Relaxed crystal structures

RhAu8 (I4/mmm), relaxed in r2SCAN:
{"group": "I4/mmm", "cell": {"a": 8.68, "c": 4.082}, "sites": [["Rh", "2a", 0, 0, 0], ["Au", "8h", 0.3362, 0.3362, 0], ["Au", "8i", 0.3304, 0, 0]]}

IrAu8 (I4/mmm), relaxed in r2SCAN:
{"group": "I4/mmm", "cell": {"a": 8.685, "c": 4.083}, "sites": [["Ir", "2a", 0, 0, 0], ["Au", "8h", 0.336, 0.336, 0], ["Au", "8i", 0.3306, 0, 0]]}

RhCu8 (I4/mmm), relaxed in r2SCAN:
{"group": "I4/mmm", "cell": {"a": 7.619, "c": 3.643}, "sites": [["Rh", "2a", 0, 0, 0], ["Cu", "8h", 0.3306, 0.3306, 0], ["Cu", "8i", 0.336, 0, 0]]}

IrAg8 (I4/mmm), relaxed in r2SCAN:
{"group": "I4/mmm", "cell": {"a": 8.576, "c": 4.119}, "sites": [["Ir", "2a", 0, 0, 0], ["Ag", "8h", 0.3358, 0.3358, 0], ["Ag", "8i", 0.3305, 0, 0]]}

RhCu8 (I4/mmm), relaxed in PBEsol:
{"group": "I4/mmm", "cell": {"a": 7.592, "c": 3.625}, "sites": [["Rh", "2a", 0, 0, 0], ["Cu", "8h", 0.3307, 0.3307, 0], ["Cu", "8i", 0.3359, 0, 0]]}
